Relaxed surfaces of NaHf2N3 (P-3m1)

Miller indices refer to the conventional cell with roughly a = 3.2 Å, c = 8.3 Å. A slab's termination, or an adsorbate's site, needn't be the most stable one. Unless it was free, the lattice is the bulk crystal's, which may come from another functional.

A (0001) slab (8 Hf, 12 N and 4 Na atoms), relaxed in r2SCAN:
24
Lattice="3.2381 0 0 0 5.6086 0 0 0 31.6314" pbc="T T F"
Na 0 5.564 7.799
N 1.619 0.91 9.243
N 0 3.776 9.312
Hf 0 1.903 10.185
Hf 1.619 4.664 10.288
N 1.619 2.797 11.646
N 0 0.013 11.678
Hf 1.619 0.94 13.073
Hf 0 3.741 13.094
N 0 1.877 14.055
N 1.619 4.674 14.053
Na 0 0.005 15.813
Na 1.619 2.799 15.818
N 1.619 0.928 17.577
N 0 3.739 17.578
Hf 1.619 4.672 18.537
Hf 0 1.864 18.559
N 0 0.007 19.985
N 1.619 2.791 19.953
Hf 0 3.749 21.344
Hf 1.619 0.901 21.446
N 1.619 4.637 22.319
N 0 1.895 22.389
Na 1.619 2.849 23.833

A (0001) slab (4 Hf, 6 N and 2 Na atoms), relaxed in r2SCAN with the first 4 atoms held:
12
Lattice="3.2381 0 0 -1.6191 2.8043 0 0 0 29.8662" pbc="T T F"
N 0 1.87 12.285
Na 0 0 14.051
N 1.619 0.935 15.816
Hf 0 1.87 16.786
N 1.619 0.935 7.612
Hf 0 1.87 8.4
N 0 0 9.947
Hf 1.619 0.935 11.267
N 0 0 18.237
Hf 1.619 0.935 19.627
N 0 1.87 20.629
Na 0 0 22.33
